Relaxed structures from a DFT study of these cases:
- a (111) superlattice of rock-salt MgO and BeO; 1 and 1 cation planes in turn, stress-free
- wurtzite BeO; stress-free

They can include metastable forms, forms that only their symmetry keeps from distorting, and reference structures, such as a clean host or a free molecule. Many lattices were held, and may come from another functional. Learned potentials proposed many of the starting structures, and made any amorphous part.

A crystal, started in the rock salt structure (BeMgO2), relaxed in PBEsol with the lattice free:
{"group": "C2/m", "cell": {"a": 9.296, "b": 6.213, "c": 6.199, "beta": 129.23}, "sites": [["Be", "4h", 0, 0.1773, 0.5], ["Be", "4i", 0.1825, 0.5, 0.8096], ["Mg", "4g", 0, 0.2456, 0], ["Mg", "4i", 0.2347, 0.5, 0.461], ["O", "4i", 0.0098, 0, 0.7274], ["O", "4i", 0.031, 0.5, 0.8311], ["O", "8j", 0.212, 0.2876, 0.6909]]}

A crystal, started in the rock salt structure (BeMgO2), relaxed in r2SCAN+rVV10 with the lattice free:
{"group": "R32", "cell": {"a": 5.642, "c": 13.599}, "sites": [["Be", "3b", 0, 0, 0.5], ["Be", "9e", 0, 0.4275, 0.5], ["Mg", "3a", 0, 0, 0], ["Mg", "9d", 0, 0.516, 0], ["O", "6c", 0, 0, 0.2375], ["O", "18f", 0.0101, 0.4888, 0.2454]]}

A crystal, started in the rock salt structure (BeMgO2), relaxed in r2SCAN+rVV10 with the lattice free:
{"group": "C2/m", "cell": {"a": 9.259, "b": 6.178, "c": 6.167, "beta": 129.23}, "sites": [["Be", "4h", 0, 0.1777, 0.5], ["Be", "4i", 0.1828, 0.5, 0.8105], ["Mg", "4g", 0, 0.2453, 0], ["Mg", "4i", 0.2348, 0.5, 0.4609], ["O", "4i", 0.0096, 0, 0.7292], ["O", "4i", 0.0311, 0.5, 0.8307], ["O", "8j", 0.2122, 0.2872, 0.691]]}

A crystal, started in the rock salt structure (BeMgO2), relaxed in LDA with the lattice free:
{"group": "C2/m", "cell": {"a": 9.183, "b": 6.197, "c": 6.131, "beta": 131.51}, "sites": [["Be", "4h", 0, 0.1876, 0.5], ["Be", "4i", 0.2165, 0.5, 0.8675], ["Mg", "4g", 0, 0.2543, 0], ["Mg", "4i", 0.2365, 0.5, 0.4698], ["O", "4i", 0.0295, 0, 0.756], ["O", "4i", 0.0407, 0.5, 0.8399], ["O", "8j", 0.2148, 0.2874, 0.6917]]}
